Relaxed crystal structures

V3CS2 (R-3m), relaxed in r2SCAN:
{"group": "R-3m", "cell": {"a": 3.228, "c": 24.976}, "sites": [["C", "3a", 0, 0, 0], ["V", "3b", 0, 0, 0.5], ["V", "6c", 0, 0, 0.3706], ["S", "6c", 0, 0, 0.2285]]}

V3CS2 (R-3m), relaxed in PBEsol:
{"group": "R-3m", "cell": {"a": 3.093, "c": 24.953}, "sites": [["C", "3a", 0, 0, 0], ["V", "3b", 0, 0, 0.5], ["V", "6c", 0, 0, 0.3741], ["S", "6c", 0, 0, 0.2272]]}

V2FeC2 (I4/mmm), relaxed in r2SCAN:
{"group": "I4/mmm", "cell": {"a": 2.92, "c": 11.607}, "sites": [["Fe", "2a", 0, 0, 0], ["C", "4e", 0, 0, 0.163], ["V", "4e", 0, 0, 0.3345]]}

V2CoC2 (I4/mmm), relaxed in r2SCAN:
{"group": "I4/mmm", "cell": {"a": 2.905, "c": 11.473}, "sites": [["Co", "2a", 0, 0, 0], ["C", "4e", 0, 0, 0.1633], ["V", "4e", 0, 0, 0.3365]]}

V4CoC4 (I4/mmm), relaxed in r2SCAN:
{"group": "I4/mmm", "cell": {"a": 2.918, "c": 19.775}, "sites": [["Co", "2a", 0, 0, 0], ["C", "4e", 0, 0, 0.0939], ["V", "4e", 0, 0, 0.1972], ["C", "4e", 0, 0, 0.3034], ["V", "4e", 0, 0, 0.4038]]}

VMnC (Pmn21), relaxed in r2SCAN:
{"group": "Pmn2_1", "cell": {"a": 2.898, "b": 4.448, "c": 4.973}, "sites": [["V", "2a", 0, -0.0028, 0.665], ["Mn", "2a", 0, 0.495, 0.3588], ["C", "2a", 0, 0.7428, 0.0238]]}

VMnC (Pmn21), relaxed in r2SCAN:
{"group": "Pmn2_1", "cell": {"a": 2.871, "b": 4.885, "c": 4.415}, "sites": [["V", "2a", 0, 0.8941, 0.255], ["Mn", "2a", 0, 0.6036, 0.7781], ["C", "2a", 0, 0.2605, 0.0226]]}

VMnC (P4/nmm), relaxed in r2SCAN:
{"group": "P4/nmm", "origin": 2, "cell": {"a": 2.931, "c": 7.585}, "sites": [["Mn", "2c", 0.25, 0.25, 0.1006], ["C", "2c", 0.25, 0.25, 0.3639], ["V", "2c", 0.25, 0.25, 0.6259]]}

V3Mn2C2 (I4/mmm), relaxed in r2SCAN:
{"group": "I4/mmm", "cell": {"a": 2.957, "c": 17.506}, "sites": [["V", "2a", 0, 0, 0], ["V", "4e", 0, 0, 0.1951], ["C", "4e", 0, 0, 0.3086], ["Mn", "4e", 0, 0, 0.42]]}

V2Mn2C (P4/nmm), relaxed in r2SCAN:
{"group": "P4/nmm", "origin": 2, "cell": {"a": 2.988, "c": 13.154}, "sites": [["Mn", "2c", 0.25, 0.25, 0.059], ["Mn", "2c", 0.25, 0.25, 0.2745], ["C", "2c", 0.25, 0.25, 0.4227], ["V", "2c", 0.25, 0.25, 0.5727], ["V", "2c", 0.25, 0.25, 0.8305]]}

V2Mn2C (P4/mmm), relaxed in r2SCAN:
{"group": "P4/mmm", "cell": {"a": 2.951, "c": 6.633}, "sites": [["V", "1a", 0, 0, 0], ["V", "1b", 0, 0, 0.5], ["C", "1d", 0.5, 0.5, 0.5], ["Mn", "2h", 0.5, 0.5, 0.2084]]}

V2Fe2C (P4/nmm), relaxed in r2SCAN:
{"group": "P4/nmm", "origin": 2, "cell": {"a": 2.95, "c": 12.651}, "sites": [["Fe", "2c", 0.25, 0.25, 0.0541], ["Fe", "2c", 0.25, 0.25, 0.2714], ["C", "2c", 0.25, 0.25, 0.4207], ["V", "2c", 0.25, 0.25, 0.5779], ["V", "2c", 0.25, 0.25, 0.832]]}

V4Mn3C2 (I4/mmm), relaxed in r2SCAN:
{"group": "I4/mmm", "cell": {"a": 2.962, "c": 23.386}, "sites": [["Mn", "2a", 0, 0, 0], ["Mn", "4e", 0, 0, 0.1227], ["C", "4e", 0, 0, 0.2062], ["V", "4e", 0, 0, 0.2911], ["V", "4e", 0, 0, 0.4358]]}

V5Mn4C2 (I4/mmm), relaxed in r2SCAN:
{"group": "I4/mmm", "cell": {"a": 2.965, "c": 29.27}, "sites": [["V", "2a", 0, 0, 0], ["V", "4e", 0, 0, 0.1021], ["V", "4e", 0, 0, 0.2172], ["C", "4e", 0, 0, 0.285], ["Mn", "4e", 0, 0, 0.3515], ["Mn", "4e", 0, 0, 0.4497]]}

V5Mn4C2 (I4/mmm), relaxed in PBEsol:
{"group": "I4/mmm", "cell": {"a": 2.867, "c": 28.115}, "sites": [["V", "2a", 0, 0, 0], ["V", "4e", 0, 0, 0.1017], ["V", "4e", 0, 0, 0.214], ["C", "4e", 0, 0, 0.2859], ["Mn", "4e", 0, 0, 0.3528], ["Mn", "4e", 0, 0, 0.4503]]}
